Relaxed surfaces of YSb (P-6m2)

Miller indices refer to the conventional cell with roughly a = 4.2 Å, c = 4.0 Å. A slab's termination, or an adsorbate's site, needn't be the most stable one. Unless it was free, the lattice is the bulk crystal's, which may come from another functional.

A (11-22) slab (11 Sb and 11 Y atoms), relaxed in r2SCAN:
22
Lattice="5.7902 0 0 0 7.3981 0 0 0 29.7188" pbc="T T F"
Sb 3.169 1.078 7.538
Y 0.294 0.223 7.866
Sb 1.131 4.914 8.963
Y 4.073 3.633 9.109
Y 2.698 7.357 10.503
Sb 5.552 1.284 10.636
Y 1.042 3.746 11.94
Sb 3.927 4.915 11.964
Sb 2.396 1.231 13.385
Y 5.286 0.001 13.454
Y 3.703 3.671 14.859
Sb 0.808 4.917 14.859
Y 2.12 0.001 16.264
Sb 5.011 1.231 16.334
Y 0.574 3.746 17.779
Sb 3.48 4.915 17.754
Sb 1.854 1.284 19.083
Y 4.709 7.357 19.216
Y 3.333 3.633 20.61
Sb 0.485 4.914 20.756
Y 1.322 0.223 21.853
Sb 4.237 1.078 22.181

A (10-11) slab (6 Sb and 6 Y atoms), relaxed in r2SCAN with the first 4 atoms held:
12
Lattice="4.2713 0 0 2.1356 5.3819 0 0 0 29.1821" pbc="T T F"
Sb 4.271 0.869 13.024
Y 2.136 3.137 13.472
Sb 4.271 3.709 15.711
Y 4.271 0.594 16.158
Sb 2.136 0.581 7.634
Y 4.271 2.848 8.137
Sb 2.136 3.413 10.375
Y 2.136 0.301 10.724
Sb 2.136 1.216 18.377
Y 4.271 3.454 18.848
Y 2.136 0.813 21.286
Sb 2.136 4.019 21.275

A (20-21) slab (9 Sb and 9 Y atoms), relaxed in r2SCAN with the first 6 atoms held:
18
Lattice="4.2713 0 0 2.1356 8.6493 0 0 0 28.9534" pbc="T T F"
Y 2.136 1.952 12.666
Sb 2.136 8.307 12.944
Y 2.136 5.485 14.337
Sb 4.271 3.191 14.616
Y 4.271 0.37 16.009
Sb 4.271 6.725 16.288
Sb 4.271 6.091 7.904
Y 2.136 8.155 7.981
Sb 2.136 1.254 9.365
Y 4.271 3.549 9.486
Y 4.271 7.043 11.029
Sb 2.136 4.751 11.325
Y 4.271 3.96 17.73
Sb 2.136 1.626 17.804
Y 4.271 7.437 19.525
Sb 2.136 5.15 19.704
Y 2.136 2.287 20.749
Sb 4.271 0.321 21.215

A (30-31) slab (13 Sb and 13 Y atoms), relaxed in r2SCAN with the first 10 atoms held:
26
Lattice="4.2713 0 0 2.1356 12.2972 0 0 0 29.9989" pbc="T T F"
Y 2.136 2.615 12.354
Sb 4.271 0.381 12.942
Y 2.136 6.344 13.53
Sb 4.271 4.109 14.118
Y 2.136 10.072 14.705
Sb 4.271 7.837 15.293
Y 4.271 1.503 15.881
Sb 4.271 11.565 16.469
Y 4.271 5.231 17.057
Sb 2.136 2.996 17.645
Sb 4.271 7.539 7.428
Y 2.136 9.449 8.32
Sb 4.271 11.711 8.76
Y 4.271 1.417 9.602
Sb 2.136 3.807 9.641
Y 4.271 6.141 9.955
Sb 2.136 8.341 11.283
Y 4.271 10.658 11.598
Y 4.271 9.025 18.273
Sb 2.136 6.802 18.646
Y 2.136 0.304 19.417
Sb 2.136 10.499 20.124
Sb 4.271 2.327 20.224
Y 2.136 4.45 20.688
Y 2.136 7.875 21.568
Sb 4.271 6.01 22.353
